Relaxed structures: Pnnm In4Se3(010) on P63/mmc SrCuAs(10-10)

2 cells of In4Se3(010) on 3 of SrCuAs(10-10), with [001] along [0001]; the film is strained by +4.2% and +2.9% in the plane and −3.9% along its normal. The learned potential PET-MAD placed the film on the substrate, for up to three pairs of terminations. DFT then relaxed up to 6 Å on each side of the interface, with the rest of the substrate held and the rest of the film rigid, and the same atoms of each slab alone.

The interface (36 As, 36 Cu, 48 In, 36 Se and 36 Sr atoms), relaxed in r2SCAN+rVV10:
192
Lattice="0 8.5123 0 -12.7259 0 0 0 0 61.44" pbc="T T F"
Cu -10.605 6.383 6.675
Cu -6.363 6.383 6.675
Cu -2.121 6.383 6.675
As -8.484 6.378 7.51
As -4.242 6.378 7.51
As 0 6.378 7.51
Sr -10.602 0.025 8.78
Sr -6.36 0.025 8.78
Sr -2.118 0.025 8.78
Sr -10.604 4.232 8.778
Sr -6.362 4.232 8.778
Sr -2.12 4.232 8.778
As -12.725 2.127 9.904
As -8.482 2.127 9.904
As -4.24 2.127 9.904
Cu -8.486 6.385 9.948
Cu -4.245 6.385 9.948
Cu -0.003 6.385 9.948
Cu -10.604 2.131 11.171
Cu -6.362 2.131 11.171
Cu -2.12 2.131 11.171
As -10.607 6.383 11.16
As -6.365 6.383 11.16
As -2.123 6.383 11.16
Sr -8.484 0 12.39
Sr -4.242 0 12.39
Sr 0 0 12.39
Sr -8.484 4.256 12.39
Sr -4.242 4.256 12.39
Sr 0 4.256 12.39
As -10.605 2.128 13.614
As -6.363 2.128 13.614
As -2.121 2.128 13.614
Cu -10.605 6.384 13.614
Cu -6.363 6.384 13.614
Cu -2.121 6.384 13.614
Cu -8.484 2.128 14.839
Cu -4.242 2.128 14.839
Cu 0 2.128 14.839
As -8.484 6.384 14.839
As -4.242 6.384 14.839
As 0 6.384 14.839
Sr -10.605 0 16.064
Sr -6.363 0 16.064
Sr -2.121 0 16.064
Sr -10.605 4.256 16.064
Sr -6.363 4.256 16.064
Sr -2.121 4.256 16.064
As -8.484 2.128 17.288
As -4.242 2.128 17.288
As 0 2.128 17.288
Cu -8.484 6.384 17.288
Cu -4.242 6.384 17.288
Cu 0 6.384 17.288
Cu -10.605 2.128 18.513
Cu -6.363 2.128 18.513
Cu -2.121 2.128 18.513
As -10.605 6.384 18.513
As -6.363 6.384 18.513
As -2.121 6.384 18.513
Sr -8.484 0 19.737
Sr -4.242 0 19.737
Sr 0 0 19.737
Sr -8.484 4.256 19.737
Sr -4.242 4.256 19.737
Sr 0 4.256 19.737
As -10.605 2.128 20.962
As -6.363 2.128 20.962
As -2.121 2.128 20.962
Cu -10.605 6.384 20.962
Cu -6.363 6.384 20.962
Cu -2.121 6.384 20.962
Cu -8.484 2.128 22.186
Cu -4.242 2.128 22.186
Cu 0 2.128 22.186
As -8.484 6.384 22.186
As -4.242 6.384 22.186
As 0 6.384 22.186
Sr -10.602 4.265 23.405
Sr -6.355 4.264 23.421
Sr -2.129 4.272 23.416
Sr -10.602 8.503 23.405
Sr -6.355 8.505 23.421
Sr -2.129 8.497 23.416
As -12.709 2.128 24.614
As -8.487 2.128 24.621
As -4.249 2.128 24.637
Cu -8.479 6.384 24.618
Cu -4.239 6.384 24.647
Cu -0.005 6.384 24.623
Cu -2.113 2.128 25.748
Cu -10.602 2.128 25.84
Cu -6.364 2.128 25.829
As -10.6 6.384 25.864
As -6.368 6.384 25.875
As -2.116 6.384 25.889
Sr -12.702 4.29 27.034
Sr -8.479 4.279 27.029
Sr -12.702 8.479 27.034
Sr -8.479 8.49 27.029
Sr -4.267 4.31 27.145
Sr -4.267 8.459 27.146
As -2.119 2.128 28.133
As -6.376 2.128 28.227
As -10.629 2.128 28.27
Cu -8.492 2.128 29.103
Cu -0.034 2.129 29.199
Cu -4.241 2.129 29.266
Se -3.927 4.39 30.381
Se -3.925 8.383 30.382
In -1.1 0.157 30.665
In -1.102 4.103 30.661
In -4.456 2.13 31.916
In -4.3 6.386 32.104
Se -1.881 2.132 32.886
Se -1.768 6.387 32.999
In -5.857 2.126 34.336
In -5.861 6.38 34.384
In -1.832 0.002 34.697
Se -10.745 2.144 34.663
In -1.833 4.261 34.699
Se -10.771 6.401 34.684
Se -4.431 0.026 35.464
Se -4.432 4.224 35.469
In -8.345 2.143 35.736
In -8.364 6.399 35.74
In -12.008 0.037 35.899
In -12.007 4.252 35.898
Se -8.195 0.01 37.421
Se -8.195 4.266 37.421
Se -1.849 2.133 37.726
Se -1.849 6.39 37.726
In -4.81 2.044 37.805
In -4.81 6.3 37.805
In -10.747 0.033 38.38
In -10.747 4.289 38.38
In -1.683 0.006 39.335
In -1.683 4.262 39.335
In -7.628 2.26 39.91
In -7.628 6.516 39.91
Se -10.595 2.162 39.986
Se -10.595 6.418 39.986
Se -4.235 0.034 40.303
Se -4.235 4.29 40.303
In -0.17 4.233 41.667
In -0.17 8.489 41.667
In -4.131 2.161 42.001
In -4.131 6.417 42.001
Se -7.96 0.005 42.268
Se -7.96 4.261 42.268
Se -1.595 2.128 42.873
Se -1.595 6.384 42.873
In -10.495 0.025 43.138
In -10.495 4.282 43.138
In -6.532 2.128 43.471
In -6.532 6.385 43.471
Se -10.597 2.151 44.837
Se -10.597 6.407 44.837
Se -4.219 0.027 45.149
Se -4.219 4.283 45.149
In -1.262 0.126 45.231
In -1.262 4.382 45.231
In -8.043 2.131 45.805
In -8.043 6.387 45.805
In -4.38 2.154 46.756
In -4.38 6.41 46.756
In -11.177 4.179 47.322
In -11.177 8.435 47.322
Se -8.21 0.002 47.411
Se -8.21 4.258 47.411
Se -1.829 2.132 47.722
Se -1.829 6.388 47.722
In -5.666 2.137 49.22
In -5.666 6.393 49.22
In -1.982 0.007 49.418
In -1.982 4.264 49.418
Se -10.85 2.119 49.657
Se -10.85 6.375 49.657
Se -4.428 0.01 50.427
In -8.246 2.124 50.378
Se -4.428 4.266 50.427
In -8.246 6.38 50.378
In -12.233 4.249 50.841
In -12.233 8.505 50.841
Se -8.248 4.251 52.161
Se -8.248 8.507 52.161
In -10.777 4.25 53.212
In -10.777 8.507 53.212
In -7.657 2.124 54.398
In -7.657 6.38 54.398
Se -10.525 2.123 54.774
Se -10.525 6.379 54.774

The strained slab of Pnnm In4Se3(010) alone (48 In and 36 Se atoms), relaxed in r2SCAN+rVV10:
84
Lattice="0 8.5123 0 -12.7259 0 0 0 0 38.4" pbc="T T F"
Se -4.13 0.003 7
Se -4.13 4.259 7
In -1.284 0.002 7.361
In -1.284 4.258 7.361
In -4.369 2.131 8.559
In -4.369 6.387 8.559
Se -1.824 2.133 9.593
Se -1.824 6.389 9.593
In -5.821 2.127 10.927
In -5.821 6.383 10.927
Se -10.727 2.146 11.33
Se -10.727 6.402 11.33
In -1.831 0.003 11.374
In -1.831 4.26 11.374
Se -4.419 4.255 12.096
Se -4.419 8.511 12.096
In -8.294 2.145 12.363
In -8.294 6.401 12.363
In -11.979 0.017 12.537
In -11.979 4.273 12.537
Se -8.16 0.013 14.054
Se -8.16 4.269 14.054
In -4.775 2.047 14.438
Se -1.814 2.136 14.359
In -4.775 6.303 14.438
Se -1.814 6.392 14.359
In -10.711 0.036 15.014
In -10.711 4.292 15.014
In -1.648 0.008 15.968
In -1.648 4.264 15.968
In -7.593 2.262 16.543
In -7.593 6.518 16.543
Se -10.56 2.164 16.62
Se -10.56 6.42 16.62
Se -4.2 0.036 16.936
Se -4.2 4.293 16.936
In -0.134 4.236 18.301
In -0.134 8.492 18.301
In -4.096 2.163 18.635
In -4.096 6.42 18.635
Se -7.925 0.008 18.901
Se -7.925 4.264 18.901
Se -1.56 2.131 19.506
Se -1.56 6.387 19.506
In -10.46 0.028 19.772
In -10.46 4.284 19.772
In -6.497 2.131 20.104
In -6.497 6.387 20.104
Se -10.562 2.154 21.471
Se -10.562 6.41 21.471
Se -4.184 0.029 21.782
Se -4.184 4.286 21.782
In -1.227 0.129 21.864
In -1.227 4.385 21.864
In -8.008 2.134 22.438
In -8.008 6.39 22.438
In -4.345 2.157 23.39
In -4.345 6.413 23.39
Se -8.174 0.004 24.045
In -11.141 4.182 23.955
Se -8.174 4.26 24.045
In -11.141 8.438 23.955
Se -1.794 2.135 24.356
Se -1.794 6.391 24.356
In -5.631 2.14 25.853
In -5.631 6.396 25.853
In -1.947 0.01 26.051
In -1.947 4.266 26.051
Se -10.815 2.121 26.291
Se -10.815 6.378 26.291
In -8.211 2.127 27.012
In -8.211 6.383 27.012
Se -4.393 0.012 27.06
Se -4.393 4.269 27.06
In -12.198 4.252 27.474
In -12.198 8.508 27.474
Se -8.212 4.254 28.794
Se -8.212 8.51 28.794
In -10.742 4.253 29.846
In -10.742 8.509 29.846
In -7.622 2.127 31.032
In -7.622 6.383 31.032
Se -10.49 2.125 31.407
Se -10.49 6.382 31.407
